Relaxed structures from a DFT study of SiHOC(CH3)(CHC(CH3)(O)) adsorbed on Si-terminated IrSi(011) (axes b < a < c)

They can include metastable forms and reference structures, such as a clean host or a free molecule. Learned potentials proposed many of the starting structures, and made any amorphous part.

A slab (C5H8Ir48O2Si49), relaxed in rev-vdW-DF2 with the first 48 atoms held:
112
Lattice="13.176 0 0 -5.5698 11.9409 0 0 0 25" pbc="T T F"
Si 6.923 2.416 6
Si -0.296 2.818 6
Si 2.237 5.401 6
Si 8.194 5.803 6
Si -2.449 8.386 6
Si 3.507 8.788 6
Si 6.04 11.371 6
Si -1.179 11.774 6
Ir 0.398 0.6 6.788
Ir 4.62 2.107 6.788
Ir 8.888 3.585 6.788
Ir -0.066 5.092 6.788
Ir 4.201 6.571 6.788
Ir 8.423 8.078 6.788
Ir -0.485 9.556 6.788
Ir 3.737 11.063 6.788
Ir 6.696 0.194 7.05
Ir 10.963 1.672 7.05
Ir 2.009 3.179 7.05
Ir 6.277 4.657 7.05
Ir -2.677 6.164 7.05
Ir 1.59 7.643 7.05
Ir 5.812 9.15 7.05
Ir -3.096 10.628 7.05
Si 2.703 0.961 7.837
Si 8.66 1.364 7.837
Si 11.193 3.947 7.837
Si 3.973 4.349 7.837
Si 6.506 6.932 7.837
Si -0.713 7.334 7.837
Si 1.82 9.917 7.837
Si 7.777 10.319 7.837
Si 12.434 0.724 8.916
Si 5.215 1.126 8.916
Si 7.747 3.709 8.916
Si 0.528 4.111 8.916
Si 3.061 6.694 8.916
Si 9.018 7.096 8.916
Si -1.625 9.68 8.916
Si 4.331 10.082 8.916
Ir 10.131 0.415 9.704
Ir 1.222 1.894 9.704
Ir 5.444 3.401 9.704
Ir 9.712 4.879 9.704
Ir 0.758 6.386 9.704
Ir 5.025 7.864 9.704
Ir -3.929 9.371 9.704
Ir 0.339 10.849 9.704
Ir 7.545 1.52 9.947
Ir -1.372 2.979 9.91
Ir 2.819 4.469 9.889
Ir 7.111 5.96 9.912
Ir -1.851 7.473 9.915
Ir 2.432 8.948 9.907
Ir 6.635 10.457 9.903
Ir -2.264 11.924 9.911
Si 3.512 2.267 10.73
Si 9.517 2.657 10.721
Si -1.175 5.258 10.742
Si 4.79 5.656 10.673
Si 7.298 8.248 10.73
Si 0.135 8.622 10.725
Si 2.627 11.222 10.74
Si -4.558 11.602 10.745
Si 8.61 5.101 11.83
Si 0.081 2.113 11.885
Si 6.094 2.448 11.879
Si 1.434 5.442 11.872
Si 3.937 8.052 11.92
Si -3.251 8.451 11.889
Si -0.797 11.066 11.883
Si 5.238 11.417 11.884
Ir 2.161 3.229 12.547
Ir 6.308 4.77 12.52
Ir 1.603 7.784 12.541
Ir 6.835 0.25 12.585
Ir 10.915 1.837 12.552
Ir -2.54 6.231 12.599
Ir 5.957 9.206 12.574
Ir -3.109 10.778 12.598
Ir 3.68 5.788 12.697
Ir 4.186 1.312 12.757
Ir -0.497 4.307 12.798
Ir 7.973 7.268 12.755
Ir -1.008 8.818 12.783
Ir 3.304 10.256 12.793
Ir 7.465 11.822 12.792
Ir 8.329 2.847 12.959
Si 9.075 0.589 13.445
Si 1.847 1.039 13.413
Si 10.36 4.019 13.405
Si -0.273 6.592 13.408
Si 8.183 9.55 13.415
Si 0.968 9.974 13.4
Si 4.386 3.599 13.603
Si 5.652 6.947 13.571
Si 7.266 4.328 14.601
O 5.531 6.822 15.252
H 8.249 5.161 15.354
C 4.748 3.786 15.525
H 3.254 8.175 15.517
O 6.169 3.909 15.763
C 4.346 6.356 15.8
C 4.013 5.045 15.91
H 4.775 1.677 16.01
H 3.173 2.444 16.183
C 4.253 2.591 16.331
C 3.495 7.465 16.328
H 3.034 4.862 16.362
H 2.561 7.092 16.766
H 4.055 8.027 17.093
H 4.443 2.755 17.403

A slab (C5H8Ir48O2Si49), relaxed in rev-vdW-DF2 with the first 48 atoms held:
112
Lattice="13.176 0 0 -5.5698 11.9409 0 0 0 25" pbc="T T F"
Si 6.923 2.416 6
Si -0.296 2.818 6
Si 2.237 5.401 6
Si 8.194 5.803 6
Si -2.449 8.386 6
Si 3.507 8.788 6
Si 6.04 11.371 6
Si -1.179 11.774 6
Ir 0.398 0.6 6.788
Ir 4.62 2.107 6.788
Ir 8.888 3.585 6.788
Ir -0.066 5.092 6.788
Ir 4.201 6.571 6.788
Ir 8.423 8.078 6.788
Ir -0.485 9.556 6.788
Ir 3.737 11.063 6.788
Ir 6.696 0.194 7.05
Ir 10.963 1.672 7.05
Ir 2.009 3.179 7.05
Ir 6.277 4.657 7.05
Ir -2.677 6.164 7.05
Ir 1.59 7.643 7.05
Ir 5.812 9.15 7.05
Ir -3.096 10.628 7.05
Si 2.703 0.961 7.837
Si 8.66 1.364 7.837
Si 11.193 3.947 7.837
Si 3.973 4.349 7.837
Si 6.506 6.932 7.837
Si -0.713 7.334 7.837
Si 1.82 9.917 7.837
Si 7.777 10.319 7.837
Si 12.434 0.724 8.916
Si 5.215 1.126 8.916
Si 7.747 3.709 8.916
Si 0.528 4.111 8.916
Si 3.061 6.694 8.916
Si 9.018 7.096 8.916
Si -1.625 9.68 8.916
Si 4.331 10.082 8.916
Ir 10.131 0.415 9.704
Ir 1.222 1.894 9.704
Ir 5.444 3.401 9.704
Ir 9.712 4.879 9.704
Ir 0.758 6.386 9.704
Ir 5.025 7.864 9.704
Ir -3.929 9.371 9.704
Ir 0.339 10.849 9.704
Ir -1.374 2.976 9.911
Ir 7.121 5.962 9.918
Ir -1.853 7.47 9.912
Ir 2.428 8.943 9.905
Ir 6.635 10.458 9.907
Ir -2.263 11.93 9.915
Ir 7.546 1.514 9.953
Ir 2.85 4.518 9.967
Si 3.498 2.262 10.729
Si 9.518 2.651 10.719
Si -1.181 5.255 10.733
Si 4.834 5.668 10.674
Si 7.301 8.252 10.723
Si 0.127 8.625 10.718
Si 2.618 11.216 10.745
Si -4.556 11.599 10.735
Si 8.597 5.075 11.817
Si 0.05 2.076 11.879
Si 6.103 2.395 11.852
Si 1.383 5.41 11.875
Si 3.896 8.024 11.907
Si -3.262 8.433 11.881
Si -0.8 11.045 11.879
Si 5.206 11.39 11.879
Ir 6.278 4.729 12.525
Ir 1.565 7.765 12.524
Ir 6.821 0.23 12.618
Ir 10.894 1.807 12.551
Ir 2.095 3.176 12.555
Ir -2.56 6.211 12.584
Ir 5.933 9.17 12.566
Ir -3.122 10.762 12.585
Ir 3.606 5.719 12.736
Ir 7.964 7.242 12.747
Ir 4.16 1.285 12.774
Ir -0.529 4.277 12.789
Ir -1.03 8.801 12.773
Ir 3.284 10.229 12.79
Ir 7.432 11.776 12.766
Ir 8.315 2.831 12.96
Si 1.799 0.998 13.423
Si 4.342 3.546 13.44
Si 10.348 3.997 13.406
Si -0.313 6.571 13.405
Si 8.17 9.527 13.403
Si 0.946 9.95 13.407
Si 9.065 0.563 13.46
Si 5.658 6.945 13.501
Si 7.383 4.386 14.544
C 4.01 5.883 14.955
O 5.223 6.622 15.105
H 8.301 5.326 15.247
H 2.783 7.627 15.299
C 4.081 4.444 15.412
H 3.086 4.048 15.639
H 1.928 6.083 15.56
C 2.888 6.604 15.681
C 5.11 3.628 15.898
O 6.403 3.937 15.86
H 5.413 1.515 16.018
H 3.759 2.04 16.476
C 4.823 2.298 16.521
H 3.14 6.649 16.757
H 5.143 2.328 17.575

A slab (C5H8Ir48O2Si49), relaxed in rev-vdW-DF2 with the first 48 atoms held:
112
Lattice="13.176 0 0 -5.5698 11.9409 0 0 0 25" pbc="T T F"
Si 6.923 2.416 6
Si -0.296 2.818 6
Si 2.237 5.401 6
Si 8.194 5.803 6
Si -2.449 8.386 6
Si 3.507 8.788 6
Si 6.04 11.371 6
Si -1.179 11.774 6
Ir 0.398 0.6 6.788
Ir 4.62 2.107 6.788
Ir 8.888 3.585 6.788
Ir -0.066 5.092 6.788
Ir 4.201 6.571 6.788
Ir 8.423 8.078 6.788
Ir -0.485 9.556 6.788
Ir 3.737 11.063 6.788
Ir 6.696 0.194 7.05
Ir 10.963 1.672 7.05
Ir 2.009 3.179 7.05
Ir 6.277 4.657 7.05
Ir -2.677 6.164 7.05
Ir 1.59 7.643 7.05
Ir 5.812 9.15 7.05
Ir -3.096 10.628 7.05
Si 2.703 0.961 7.837
Si 8.66 1.364 7.837
Si 11.193 3.947 7.837
Si 3.973 4.349 7.837
Si 6.506 6.932 7.837
Si -0.713 7.334 7.837
Si 1.82 9.917 7.837
Si 7.777 10.319 7.837
Si 12.434 0.724 8.916
Si 5.215 1.126 8.916
Si 7.747 3.709 8.916
Si 0.528 4.111 8.916
Si 3.061 6.694 8.916
Si 9.018 7.096 8.916
Si -1.625 9.68 8.916
Si 4.331 10.082 8.916
Ir 10.131 0.415 9.704
Ir 1.222 1.894 9.704
Ir 5.444 3.401 9.704
Ir 9.712 4.879 9.704
Ir 0.758 6.386 9.704
Ir 5.025 7.864 9.704
Ir -3.929 9.371 9.704
Ir 0.339 10.849 9.704
Ir 7.51 1.489 9.898
Ir -1.37 2.987 9.94
Ir 2.834 4.486 9.916
Ir 7.117 5.961 9.905
Ir -1.855 7.471 9.894
Ir 2.424 8.942 9.911
Ir 6.642 10.466 9.916
Ir -2.256 11.939 9.914
Si 9.503 2.652 10.7
Si -1.178 5.26 10.736
Si 4.815 5.641 10.731
Si 7.317 8.242 10.728
Si 0.127 8.619 10.741
Si -4.547 11.603 10.724
Si 3.508 2.279 10.753
Si 2.648 11.221 10.752
Si 0.13 2.149 11.838
Si 6.132 2.475 11.868
Si 8.615 5.095 11.885
Si 1.418 5.447 11.914
Si 3.899 8.114 11.885
Si -3.226 8.456 11.871
Si -0.763 11.088 11.89
Si 5.226 11.482 11.913
Ir 6.295 4.822 12.548
Ir -2.509 6.245 12.525
Ir 6.871 0.266 12.555
Ir 2.165 3.263 12.634
Ir 1.593 7.795 12.576
Ir 5.968 9.236 12.562
Ir -3.074 10.788 12.575
Ir 11.02 1.806 12.664
Ir 8.377 2.831 12.702
Ir 4.211 1.338 12.805
Ir 3.686 5.862 12.79
Ir 8.005 7.293 12.782
Ir -0.993 8.843 12.807
Ir 3.332 10.314 12.809
Ir 7.507 11.819 12.784
Ir -0.541 4.272 12.923
Si 1.882 1.03 13.39
Si 4.424 3.629 13.41
Si -0.3 6.583 13.437
Si 5.667 7.021 13.387
Si 8.22 9.577 13.399
Si 0.996 10.002 13.411
Si 10.224 4.109 13.607
Si 9.108 0.655 13.662
Si -1.003 2.5 14.616
O 9.087 0.844 15.342
H 0.104 1.81 15.346
H 6.408 1.027 15.486
C 10.073 3.84 15.548
C 8.333 1.904 15.819
O 11.194 2.981 15.875
C 8.753 3.193 15.867
H -1.974 5.612 16.087
H 9.435 5.848 16.081
C 6.988 1.476 16.314
H 8.008 3.892 16.257
C 10.239 5.139 16.33
H 6.421 2.314 16.736
H 7.108 0.696 17.083
H 10.213 4.929 17.411

A slab (C5H8Ir48O2Si49), relaxed in rev-vdW-DF2 with the first 48 atoms held:
112
Lattice="13.176 0 0 -5.5698 11.9409 0 0 0 25" pbc="T T F"
Si 6.923 2.416 6
Si -0.296 2.818 6
Si 2.237 5.401 6
Si 8.194 5.803 6
Si -2.449 8.386 6
Si 3.507 8.788 6
Si 6.04 11.371 6
Si -1.179 11.774 6
Ir 0.398 0.6 6.788
Ir 4.62 2.107 6.788
Ir 8.888 3.585 6.788
Ir -0.066 5.092 6.788
Ir 4.201 6.571 6.788
Ir 8.423 8.078 6.788
Ir -0.485 9.556 6.788
Ir 3.737 11.063 6.788
Ir 6.696 0.194 7.05
Ir 10.963 1.672 7.05
Ir 2.009 3.179 7.05
Ir 6.277 4.657 7.05
Ir -2.677 6.164 7.05
Ir 1.59 7.643 7.05
Ir 5.812 9.15 7.05
Ir -3.096 10.628 7.05
Si 2.703 0.961 7.837
Si 8.66 1.364 7.837
Si 11.193 3.947 7.837
Si 3.973 4.349 7.837
Si 6.506 6.932 7.837
Si -0.713 7.334 7.837
Si 1.82 9.917 7.837
Si 7.777 10.319 7.837
Si 12.434 0.724 8.916
Si 5.215 1.126 8.916
Si 7.747 3.709 8.916
Si 0.528 4.111 8.916
Si 3.061 6.694 8.916
Si 9.018 7.096 8.916
Si -1.625 9.68 8.916
Si 4.331 10.082 8.916
Ir 10.131 0.415 9.704
Ir 1.222 1.894 9.704
Ir 5.444 3.401 9.704
Ir 9.712 4.879 9.704
Ir 0.758 6.386 9.704
Ir 5.025 7.864 9.704
Ir -3.929 9.371 9.704
Ir 0.339 10.849 9.704
Ir -1.356 2.977 9.871
Ir 2.829 4.481 9.904
Ir -1.853 7.468 9.898
Ir 2.426 8.947 9.912
Ir 6.63 10.456 9.913
Ir -2.256 11.93 9.914
Ir 7.531 1.518 9.95
Ir 7.099 5.946 9.967
Si 9.548 2.66 10.61
Si 3.497 2.272 10.721
Si -1.17 5.251 10.726
Si 4.797 5.638 10.72
Si 7.31 8.249 10.728
Si 0.137 8.613 10.737
Si -4.553 11.6 10.72
Si 2.615 11.222 10.778
Si 6.064 2.465 11.847
Si 0.076 2.095 11.867
Si 8.591 5.038 11.907
Si 1.45 5.452 11.893
Si 3.901 8.097 11.892
Si -3.242 8.418 11.874
Si -0.768 11.052 11.891
Si 5.198 11.426 11.928
Ir 10.912 1.83 12.399
Ir -2.549 6.19 12.517
Ir 6.821 0.234 12.627
Ir 2.124 3.235 12.571
Ir 1.601 7.776 12.582
Ir 5.956 9.214 12.591
Ir -3.095 10.765 12.559
Ir 8.287 2.731 12.691
Ir 4.155 1.306 12.77
Ir -0.534 4.264 12.764
Ir 3.726 5.828 12.801
Ir 7.986 7.26 12.751
Ir -1.011 8.798 12.787
Ir 3.307 10.292 12.822
Ir 7.463 11.795 12.765
Ir 6.335 4.734 12.916
Si 1.821 1.012 13.402
Si 4.339 3.569 13.431
Si -0.315 6.546 13.392
Si 5.67 7.016 13.437
Si 8.214 9.544 13.395
Si 0.959 9.972 13.43
Si 9.088 0.651 13.643
Si 10.327 3.924 13.586
Si 7.357 3.485 14.707
O 9.257 0.852 15.307
C 9.956 3.93 15.522
H 6.393 2.729 15.563
H 6.055 11.599 15.629
O 8.534 3.9 15.789
H 10.028 6.08 15.798
C 10.385 1.374 15.909
C 10.66 2.693 16.024
H -1.585 5.261 16.057
C 10.504 5.177 16.207
C 11.274 0.303 16.456
H 11.602 2.908 16.538
H 12.145 0.719 16.976
H 5.14 11.597 17.147
H 10.301 5.122 17.288
